Relaxed point defects in BaSe3 (P-421m)

Each is one defect in a periodic cell, named by the atoms that it adds and removes. Nearby atoms may have rearranged, and its site needn't be the most stable one. Unless it was free, the lattice is the bulk crystal's, which may come from another functional.

La in place of one Ba atom (Ba11LaSe36, charge +1), relaxed in r2SCAN:
48
Lattice="7.3568 7.3568 0 -7.3568 7.3568 0 0 0 12.848" pbc="T T T"
La 0.012 0.018 0.002
Ba 0.002 7.355 0.002
Se 0.051 3.671 0.673
Se -0.042 11.035 0.67
Se -1.326 2.166 1.908
Se 1.317 12.56 1.911
Se 1.407 5.056 2.062
Se 5.13 6.028 2.106
Se -5.125 8.695 2.095
Se -1.395 9.656 2.062
Se -2.256 5.921 2.207
Se 2.259 8.797 2.203
Se -3.709 7.326 3.454
Se 3.7 7.379 3.456
Ba -3.679 3.681 4.281
Ba -7.356 7.356 4.297
Ba 0.003 7.353 4.284
Ba -3.672 11.034 4.251
Se -0.002 3.662 5.029
Se 0.019 11.044 5.034
Se -1.421 2.281 6.344
Se 1.4 5.075 6.335
Se -1.393 9.638 6.329
Se 1.42 12.44 6.359
Se 5.082 5.94 6.487
Se -2.281 5.963 6.507
Se -5.079 8.778 6.478
Se 2.284 8.757 6.5
Se 3.687 7.343 7.804
Se -3.694 7.366 7.805
Ba -0.001 0.003 8.542
Ba -3.673 11.033 8.545
Ba -3.677 3.681 8.578
Ba 0.001 7.354 8.557
Se 0.034 3.651 9.382
Se -0.016 11.061 9.377
Se 1.444 5.102 10.633
Se -1.436 9.619 10.622
Se -1.333 2.237 10.734
Se 1.338 12.491 10.735
Se -2.298 5.96 10.781
Se 2.3 8.759 10.773
Se 5.208 6.047 10.937
Se -5.191 8.691 10.917
Se -3.683 7.318 12.163
Se 3.683 7.407 12.17
Ba -3.661 11.039 12.844
Ba 3.674 11.036 12.839

La in place of one Ba atom (Ba11LaSe36, charge -1), loosely relaxed in r2SCAN:
48
Lattice="7.3568 7.3568 0 -7.3568 7.3568 0 0 0 12.848" pbc="T T T"
Ba 3.611 11.007 0.068
Se -0.256 10.834 0.255
La 0.224 13.945 0.341
Se 0.106 3.697 0.659
Se -1.195 2.046 1.804
Se 1.419 5.108 2.061
Se -1.358 9.736 2.078
Se 5.156 5.922 2.197
Se -5.011 8.702 2.211
Se 2.306 8.83 2.227
Se -2.166 5.986 2.257
Se 1.522 12.528 2.489
Se 3.749 7.393 3.459
Se -3.489 7.482 3.555
Ba -3.621 11.062 4.232
Ba -3.635 3.757 4.302
Ba 0.03 7.502 4.252
Ba -7.218 7.374 4.365
Se 0.084 11.157 4.872
Se -0.012 3.665 5.01
Se 1.399 5.14 6.25
Se -1.365 9.722 6.273
Se -1.38 2.306 6.399
Se 1.451 12.444 6.399
Se -2.249 5.989 6.516
Se 5.138 5.996 6.505
Se 2.301 8.794 6.521
Se -5.066 8.822 6.562
Se -3.678 7.361 7.825
Se 3.717 7.38 7.81
Ba 3.642 3.848 8.481
Ba 0.013 7.369 8.515
Ba -3.668 3.716 8.575
Ba -7.34 7.366 8.657
Se -0.188 10.902 9.181
Se -0.022 3.75 9.274
Se -1.674 9.462 10.311
Se -1.374 2.321 10.606
Se 1.406 5.134 10.605
Se 1.229 12.284 10.629
Se 2.279 8.769 10.728
Se -2.383 5.923 10.865
Se 5.203 6.046 10.973
Se -5.427 8.504 11.214
Se 3.627 7.413 12.137
Se -3.774 7.195 12.325
Ba -0.067 7.483 12.831
Ba -3.648 10.945 12.836

La in place of one Ba atom (Ba11LaSe36, atomic moments summing to 0.6 μB), relaxed in r2SCAN:
48
Lattice="7.3568 7.3568 0 -7.3568 7.3568 0 0 0 12.848" pbc="T T T"
La 0.007 0.024 0.011
Ba 0.009 7.354 0.007
Se 0.067 3.674 0.685
Se -0.044 11.024 0.68
Se -1.336 2.143 1.895
Se 1.327 12.565 1.906
Se 1.432 5.09 2.068
Se 5.152 6.019 2.106
Se -5.143 8.711 2.089
Se -1.414 9.627 2.06
Se -2.244 5.898 2.208
Se 2.241 8.816 2.204
Se -3.716 7.325 3.44
Se 3.692 7.386 3.449
Ba 3.682 3.688 4.242
Ba -0.002 0.002 4.295
Ba 0.005 7.345 4.284
Ba 3.677 11.031 4.269
Se 0.007 3.666 5.032
Se 0.021 11.046 5.035
Se -1.43 2.267 6.331
Se 1.414 5.087 6.345
Se -1.402 9.629 6.322
Se 1.429 12.448 6.358
Se -2.271 5.948 6.511
Se 5.088 5.935 6.496
Se -5.087 8.79 6.472
Se 2.274 8.764 6.497
Se 3.68 7.347 7.804
Se -3.699 7.368 7.796
Ba 0.001 0.005 8.559
Ba -3.67 3.673 8.58
Ba 3.679 3.678 8.551
Ba 0.005 7.35 8.571
Se 0.045 3.653 9.397
Se -0.012 11.062 9.391
Se 1.466 5.127 10.639
Se -1.452 9.602 10.62
Se -1.347 2.207 10.729
Se 1.351 12.511 10.741
Se -2.283 5.943 10.786
Se 2.277 8.78 10.761
Se 5.209 6.036 10.946
Se -5.19 8.704 10.911
Se -3.686 7.315 12.156
Se 3.664 7.414 12.157
Ba -3.665 11.047 12.844
Ba 3.681 11.027 12.828
